Relaxed structures: I4/mmm In(101) on P63/mmc MnBi(10-10)

8 cells of In(101) on 3 of MnBi(10-10), with [1-3-1] along [0001]; the film is strained by +4.6% and −3.4% in the plane and −0.4% along its normal. The learned potential PET-MAD placed the film on the substrate, for up to three pairs of terminations. DFT then relaxed up to 6 Å on each side of the interface, with the rest of the substrate held and the rest of the film rigid, and the same atoms of each slab alone.

The interface (Bi24In40Mn24), relaxed in r2SCAN+rVV10:
88
Lattice="0 5.9977 0 -12.84 0 0 0 0 40.32" pbc="T T F"
Bi -8.56 1.499 6.78
Bi -4.28 1.499 6.78
Bi 0 1.499 6.78
Mn -10.7 0 8.016
Mn -6.42 0 8.016
Mn -2.14 0 8.016
Mn -10.7 2.999 8.016
Mn -6.42 2.999 8.016
Mn -2.14 2.999 8.016
Bi -8.56 4.498 9.251
Bi -4.28 4.498 9.251
Bi 0 4.498 9.251
Bi -10.7 1.499 10.487
Bi -6.42 1.499 10.487
Bi -2.14 1.499 10.487
Mn -8.56 0 11.722
Mn -4.28 0 11.722
Mn 0 0 11.722
Mn -8.56 2.999 11.722
Mn -4.28 2.999 11.722
Mn 0 2.999 11.722
Bi -10.7 4.498 12.958
Bi -6.42 4.498 12.958
Bi -2.14 4.498 12.958
Bi -8.56 1.499 14.194
Bi -4.28 1.499 14.194
Bi 0 1.499 14.194
Mn -10.698 0 15.434
Mn -6.422 0.002 15.437
Mn -2.14 0 15.428
Mn -10.695 3 15.43
Mn -6.424 3 15.436
Mn -2.142 2.998 15.431
Bi -8.563 4.501 16.682
Bi -4.281 4.501 16.661
Bi 0 4.494 16.651
Bi -10.702 1.504 17.899
Bi -6.427 1.506 17.922
Bi -2.132 1.5 17.902
Mn -12.828 0.002 19.109
Mn -4.277 0.023 19.134
Mn -4.264 2.991 19.136
Mn -0.004 2.991 19.13
Mn -8.587 0.018 19.168
Mn -8.578 2.989 19.157
Bi -6.409 4.509 20.305
Bi -2.133 4.535 20.327
Bi -10.745 4.487 20.416
In -12.623 1.428 21.592
In -8.703 1.519 21.631
In -4.097 1.479 21.645
In -8.434 4.547 22.893
In -1.776 3.232 23.119
In -4.825 4.509 23.057
In -12.012 4.74 23.369
In -6.414 1.623 23.53
In -2.14 0.268 23.849
In -10.664 1.532 23.908
In -6.69 3.894 25.608
In -4.624 0.557 25.714
In -8.352 0.77 25.702
In -10.031 3.946 25.655
In -0.142 1.386 25.81
In -3.262 3.496 25.753
In -11.318 2.567 28.219
In -8.108 2.567 28.219
In -4.898 2.567 28.219
In -1.688 2.567 28.219
In -9.713 5.566 28.219
In -6.503 5.566 28.219
In -3.293 5.566 28.219
In -0.083 5.566 28.219
In -9.709 1.379 30.833
In -6.499 1.379 30.833
In -3.289 1.379 30.833
In -0.079 1.379 30.833
In -11.314 4.378 30.833
In -8.104 4.378 30.833
In -4.894 4.378 30.833
In -1.684 4.378 30.833
In -11.3 0.153 33.52
In -8.09 0.153 33.52
In -4.88 0.153 33.52
In -1.67 0.153 33.52
In -9.695 3.152 33.52
In -6.485 3.152 33.52
In -3.275 3.152 33.52
In -0.065 3.152 33.52

The strained slab of I4/mmm In(101) alone (In40), relaxed in r2SCAN+rVV10:
40
Lattice="0 5.9977 0 -12.84 0 0 0 0 24" pbc="T T F"
In -9.705 2.048 6.743
In -6.495 2.044 6.745
In -3.285 2.044 6.747
In -0.075 2.046 6.746
In -11.309 5.045 6.745
In -8.098 5.045 6.743
In -4.888 5.042 6.748
In -1.679 5.045 6.746
In -11.309 0.782 9.441
In -8.101 0.78 9.442
In -4.891 0.783 9.443
In -1.68 0.783 9.443
In -9.706 3.78 9.441
In -6.497 3.78 9.442
In -3.286 3.781 9.443
In -0.075 3.782 9.442
In -11.315 2.579 12.001
In -8.105 2.579 12.001
In -4.895 2.579 12.001
In -1.685 2.579 12.001
In -9.71 5.578 12.001
In -6.5 5.578 12.001
In -3.29 5.578 12.001
In -0.08 5.578 12.001
In -9.706 1.39 14.615
In -6.496 1.39 14.615
In -3.286 1.39 14.615
In -0.076 1.39 14.615
In -11.311 4.389 14.615
In -8.101 4.389 14.615
In -4.891 4.389 14.615
In -1.681 4.389 14.615
In -11.297 0.165 17.302
In -8.087 0.165 17.302
In -4.877 0.165 17.302
In -1.667 0.165 17.302
In -9.692 3.164 17.302
In -6.482 3.164 17.302
In -3.272 3.164 17.302
In -0.062 3.164 17.302
